Relaxed structures: amorphous Co75P20B5

A learned potential made each cell by melting and quenching, and DFT then relaxed it at 0 K.

A cell of the glass, with its volume free (5 B, 75 Co and 20 P atoms), relaxed in r2SCAN:
100
Lattice="10.2261 0 0 0 10.2261 0 0 0 10.2261" pbc="T T T"
P 0.255 2.482 0.1
Co 8.63 5.867 0.283
Co 4.858 9.253 0.443
Co 9.327 0.505 0.546
Co 1.541 0.824 0.724
P 6.591 4.659 0.741
P 2.825 8.343 0.725
P 3.709 1.073 0.882
Co 0.444 4.528 0.865
Co 6.179 6.832 1.016
Co 5.863 2.636 1.055
Co 2.421 3.125 1.157
Co 8.374 3.293 1.209
Co 2.212 6.175 1.2
Co 4.283 4.886 1.423
Co 0.652 8.807 1.365
Co 8.26 8.002 1.65
Co 7.153 0.262 1.859
Co 4.144 7.336 2.114
Co 10.154 6.544 2.183
B 9.132 9.694 2.237
Co 0.232 2.496 2.367
P 5.863 8.735 2.437
Co 3.204 9.756 2.417
Co 7.817 5.462 2.459
Co 4.242 2.123 2.781
P 9.697 4.474 2.881
Co 5.895 4.227 3.046
Co 1.678 4.654 3.047
Co 1.015 0.265 3.134
P 6.619 2.054 3.098
Co 1.858 7.647 3.192
P 2.183 2.36 3.258
Co 9.016 1.001 3.412
Co 6.001 6.791 3.615
Co 5.444 0.231 3.733
Co 9.941 8.558 3.715
P 8.297 7.063 3.804
Co 3.523 5.925 3.862
Co 7.526 9.118 3.919
Co 8.254 3.291 3.986
Co 4.05 8.451 4.317
Co 10.225 6.112 4.583
Co 3.329 0.776 4.657
Co 3.19 3.398 4.871
P 5.18 4.985 4.925
Co 5.52 2.723 4.996
Co 7.508 5.298 5.003
Co 1.682 9.372 5.032
Co 7.398 1.151 5.059
Co 1.099 1.775 5.169
B 9.231 2.111 5.327
P 1.683 4.95 5.302
Co 2.217 7.17 5.473
Co 9.66 0.028 5.599
Co 5.995 8.278 5.739
Co 8.626 7.719 5.844
Co 5.342 0.327 6.071
Co 9.754 4.191 6.118
P 7.642 9.653 6.293
Co 7.672 2.994 6.478
Co 3.547 5.341 6.5
Co 3.529 9.08 6.56
P 7.065 6.447 6.762
Co 3.343 1.367 6.937
Co 5.856 4.615 6.904
Co 0.459 8.183 6.878
Co 1.832 3.425 6.972
P 5.563 2.251 7.137
Co 1.326 0.215 7.16
Co 10.107 2.035 7.186
Co 1.164 5.891 7.362
Co 5.087 7.048 7.562
P 2.959 7.242 7.626
Co 7.006 0.785 7.946
Co 9.028 6.234 7.929
Co 3.999 3.454 8.003
Co 7.368 8.222 7.977
P 8.28 4.211 8.138
Co 9.197 10.063 8.064
Co 5.195 9.423 8.183
B 4.59 5.289 8.403
Co 0.227 3.992 8.649
Co 2.105 2.147 8.909
Co 6.483 3.267 8.939
Co 2.94 10.012 8.94
Co 8.735 2.247 9.036
Co 6.629 5.803 9.009
Co 4.832 1.349 9.26
Co 2.49 4.906 9.348
Co 1.691 7.708 9.258
P 0.745 9.75 9.348
B 5.866 7.837 9.395
Co 9.437 8.114 9.527
P 0.399 6.07 9.588
Co 4.133 6.767 9.826
B 7.604 7.422 9.865
Co 7.252 9.393 9.963
P 7.128 1.341 10.122
P 4.102 3.325 10.077

A cell of the glass, with its volume free (5 B, 75 Co and 20 P atoms), relaxed in r2SCAN:
100
Lattice="10.1998 0 0 0 10.1998 0 0 0 10.1998" pbc="T T T"
Co 5.928 7.543 0.016
Co 2.562 7.515 0.164
P 3.331 0.949 0.278
Co 3.367 3.127 0.332
Co 9.341 0.472 0.391
P 5.774 1.543 0.357
Co 8.357 6.795 0.383
B 9.419 2.585 0.526
Co 1.2 1.994 0.699
P 6.708 5.553 0.931
P 7.883 8.871 0.903
Co 5.741 3.598 1.019
Co 0.131 8.325 1.022
Co 2.147 5.357 1.155
P 0.027 6.19 1.54
Co 0.159 3.976 1.617
Co 5.572 9.45 1.578
P 0.84 0.059 1.742
Co 7.37 0.941 1.81
Co 7.965 3.237 1.816
Co 3.074 9.397 1.758
Co 4.417 7.239 1.948
P 4.006 4.445 1.989
Co 4.493 1.531 2.155
Co 6.942 7.485 2.427
Co 9.757 1.755 2.541
Co 8.449 5.387 2.519
Co 1.848 7.23 2.528
Co 2.22 3.373 2.707
Co 8.757 9.614 2.916
Co 5.871 5.11 2.953
P 6.184 2.737 3.13
B 4.37 9.987 3.198
B 9.313 3.699 3.288
Co 9.493 7.407 3.401
Co 1.699 1.161 3.455
B 5.566 8.694 3.505
Co 0.962 9.088 3.518
Co 0.674 5.203 3.614
Co 3.393 5.818 3.654
Co 6.145 0.474 3.848
Co 3.398 8.366 3.995
Co 8.05 2.216 4.137
Co 4.473 3.383 4.252
P 7.562 6.296 4.267
Co 5.5 6.973 4.516
Co 0.382 2.95 4.634
Co 7.369 8.597 4.697
Co 3.595 0.75 4.753
Co 9.804 0.591 4.935
P 2.519 2.748 4.87
Co 8.717 4.512 5.001
Co 1.473 7.029 5.029
P 10.02 8.629 5.341
P 5.004 5.06 5.407
P 7.564 0.602 5.509
Co 5 9.161 5.565
Co 2.74 4.912 5.709
Co 1.918 9.287 5.747
Co 9 6.817 5.819
P 0.443 5.257 5.915
Co 6.627 3.279 6.008
Co 5.292 1.374 6.089
Co 3.615 7.214 6.186
Co 1.45 1.441 6.323
Co 9.087 2.565 6.43
Co 6.919 5.651 6.357
Co 3.661 2.869 6.788
Co 8.437 9.21 6.797
Co 3.323 0.231 7.181
Co 1.235 3.646 7.155
Co 5.968 7.664 7.319
Co 0.39 7.493 7.402
Co 7.094 1.32 7.521
Co 4.66 5.303 7.521
Co 9.295 5.079 7.663
P 5.565 9.841 7.669
Co 0.606 10.033 7.778
P 8.169 7.102 7.884
P 7.72 3.601 8.009
Co 2.501 8.421 8.015
Co 2.278 5.957 8.085
P 8.776 0.447 8.47
Co 2.166 1.84 8.628
P 3.188 3.992 8.564
Co 9.909 2.319 8.651
Co 5.608 3.437 8.66
P 4.226 7.151 8.675
Co 4.692 1.345 8.753
Co 6.814 5.604 8.84
Co 9.095 8.605 9.121
B 0.868 8.263 9.215
Co 1.082 4.066 9.527
Co 0.342 6.342 9.545
Co 4.248 9.229 9.56
Co 6.779 10.054 9.574
Co 7.687 2.229 9.775
Co 1.684 9.892 9.942
Co 8.836 4.441 9.971
Co 4.368 5.456 10.084

A cell of the glass, with its volume free (5 B, 75 Co and 20 P atoms), relaxed in r2SCAN:
100
Lattice="10.199 0 0 0 10.199 0 0 0 10.199" pbc="T T T"
P 7.489 6.466 0.225
P 9.409 8.954 0.322
Co 3.712 9.032 0.439
Co 6.792 4.358 0.644
Co 4.12 1.107 0.713
Co 2.682 4.988 0.841
B 0.707 5.775 0.802
Co 5.895 7.807 0.845
Co 1.337 9.594 0.823
Co 0.474 3.666 0.857
Co 7.603 10.094 0.995
Co 4.536 3.354 1.243
Co 2.011 1.84 1.307
Co 4.933 5.652 1.544
Co 9.028 5.617 1.586
Co 9.422 1.584 1.8
Co 0.448 7.473 1.832
Co 6.925 2.201 1.896
P 8.596 3.624 1.988
Co 2.834 7.19 2.126
B 2.353 3.621 2.366
P 4.727 8.528 2.506
Co 9.388 9.367 2.531
Co 5.437 0.482 2.622
Co 6.849 6.245 2.57
P 0.926 0.46 2.802
Co 1.142 5.222 2.816
Co 3.043 9.966 2.779
Co 6.933 8.635 3.013
P 8.823 7.239 3.076
P 7.692 0.505 3.181
Co 6.082 4.065 3.159
Co 3.676 2.225 3.323
Co 0.792 2.687 3.277
Co 3.586 4.961 3.261
Co 8.386 2.641 3.927
Co 8.286 5.054 4.022
Co 1.101 8.769 4.087
P 2.108 6.507 4.298
Co 3.671 7.955 4.301
Co 6.016 1.993 4.47
Co 9.465 0.53 4.647
P 0.096 4.36 4.588
Co 1.902 1.068 4.709
P 5.8 7.871 4.655
Co 4.389 0.235 4.833
P 4.655 3.882 4.847
Co 10.169 6.552 4.794
Co 2.275 3.666 5.007
Co 6.045 5.731 5.039
Co 8.578 8.388 4.978
B 2.688 9.403 5.119
Co 6.718 9.956 5.121
B 7.936 1.589 5.686
Co 10.158 2.552 5.716
Co 3.582 5.728 5.762
Co 7.286 3.601 5.871
P 8.046 6.228 5.877
Co 4.069 2.143 6.114
P 0.091 9.129 6.106
Co 1.833 7.861 6.323
Co 1.283 5.505 6.61
Co 6.701 7.711 6.627
Co 4.256 8.544 6.573
P 1.927 2.183 6.717
Co 9.286 4.673 6.65
Co 2.731 0.167 6.827
Co 8.353 10.062 6.83
Co 5.258 4.103 6.949
Co 6.321 1.567 7.063
P 5.211 6.238 7.246
Co 9.52 7.298 7.162
Co 0.323 0.754 7.362
Co 8.605 2.372 7.512
Co 2.897 4.037 7.512
P 6.321 9.608 7.526
Co 3.129 6.492 8.074
Co 7.523 5.822 8.228
B 1.092 7.013 8.187
Co 0.642 2.969 8.349
Co 4.546 0.259 8.481
Co 2.757 8.797 8.485
Co 6.837 3.551 8.567
Co 0.389 8.982 8.644
Co 5.186 7.941 8.695
Co 4.455 2.628 8.754
P 9.269 4.546 8.808
Co 8.197 0.587 9.003
Co 1.204 5.162 9.077
Co 7.639 8.374 9.15
Co 2.279 0.855 9.195
Co 4.895 5.008 9.263
P 2.471 3.237 9.686
Co 9.604 6.816 9.653
Co 0.062 1.082 9.834
Co 6.276 1.732 9.94
Co 8.605 2.824 10.001
Co 1.803 7.311 10.089
P 5.843 9.722 10.076
P 3.913 6.835 10.198

A cell of the glass, with its volume free (5 B, 75 Co and 20 P atoms), relaxed in r2SCAN:
100
Lattice="10.2076 0 0 0 10.2076 0 0 0 10.2076" pbc="T T T"
Co 0.169 3.821 0.174
Co 7.891 2.669 0.327
P 5.862 5.349 0.26
Co 9.02 8.003 0.368
Co 2.026 5.629 0.529
Co 4.047 3.783 0.687
Co 5.174 9.812 0.731
Co 1.629 10.086 0.67
Co 8.44 5.271 0.92
B 0.094 6.574 0.975
P 5.837 1.807 1.173
Co 10.147 1.611 1.29
Co 2.296 2.221 1.278
Co 3.094 7.991 1.439
P 9.538 9.787 1.589
Co 6.442 3.918 1.917
Co 7.285 9.136 1.947
Co 4.461 5.826 2.024
P 9.03 3.36 2.075
Co 6.758 6.632 2.137
Co 3.443 0.259 2.172
Co 0.83 8.199 2.192
Co 7.892 1.321 2.341
P 2.51 4.291 2.28
Co 0.305 5.106 2.262
Co 5.033 8.303 2.712
Co 4.314 2.698 2.751
Co 9.03 7.172 2.845
Co 2.262 6.377 2.976
Co 1.212 0.273 3.112
Co 5.719 0.742 3.225
Co 1.823 2.593 3.541
Co 8.366 4.875 3.477
Co 9.046 9.704 3.652
Co 9.628 2.109 3.887
B 0.53 6.603 3.88
Co 2.828 8.745 3.93
Co 5.786 5.063 4.063
Co 7.16 2.971 4.172
P 4.07 6.674 4.18
Co 3.36 4.484 4.336
P 7.377 6.657 4.316
B 4.7 9.58 4.273
Co 3.494 0.949 4.37
Co 6.696 8.815 4.356
Co 0.904 4.648 4.47
Co 0.501 8.449 4.731
Co 7.575 0.829 4.819
Co 5.066 2.67 5.004
Co 9.38 6.393 5.394
Co 2.054 6.566 5.422
Co 1.638 0.346 5.635
P 9.676 0.56 5.641
P 2.924 2.722 5.568
Co 5.551 0.392 5.841
Co 0.782 2.525 5.83
Co 4.607 8.228 5.775
Co 8.674 8.742 5.803
Co 7.577 4.696 5.851
B 5.581 4.303 5.989
P 9.843 4.391 6.13
Co 4.279 5.778 6.234
Co 8.674 2.559 6.319
P 2.17 8.573 6.256
Co 6.85 7.094 6.384
B 6.739 9.071 6.411
Co 2.06 4.504 6.723
Co 6.492 2.667 7.027
Co 3.617 10.095 7.002
Co 7.684 0.43 7.244
Co 4.197 3.545 7.353
Co 0.413 7.575 7.354
Co 2.31 1.871 7.561
P 8.594 6.361 7.579
P 4.813 1.495 7.822
Co 6.138 5.076 7.76
P 5.13 7.009 7.84
Co 10.087 1.044 7.852
Co 3.074 7.614 8.014
Co 0.204 3.507 8.053
Co 8.098 8.468 8.121
Co 5.659 9.143 8.073
Co 1.768 9.75 8.319
P 8.277 2.103 8.531
P 1.813 5.838 8.494
Co 8.207 4.32 8.646
P 9.994 9.146 8.8
Co 4.036 5.385 9.014
Co 2.431 3.627 9.21
Co 6.303 1.043 9.331
Co 9.975 5.934 9.283
Co 5.737 3.366 9.394
Co 7.325 6.56 9.462
P 1.129 1.787 9.568
Co 3.589 1.179 9.674
P 3.341 9.091 9.751
Co 8.539 0.209 9.89
Co 1.27 7.821 9.869
P 6.889 8.773 9.952
Co 4.995 7.485 10.072
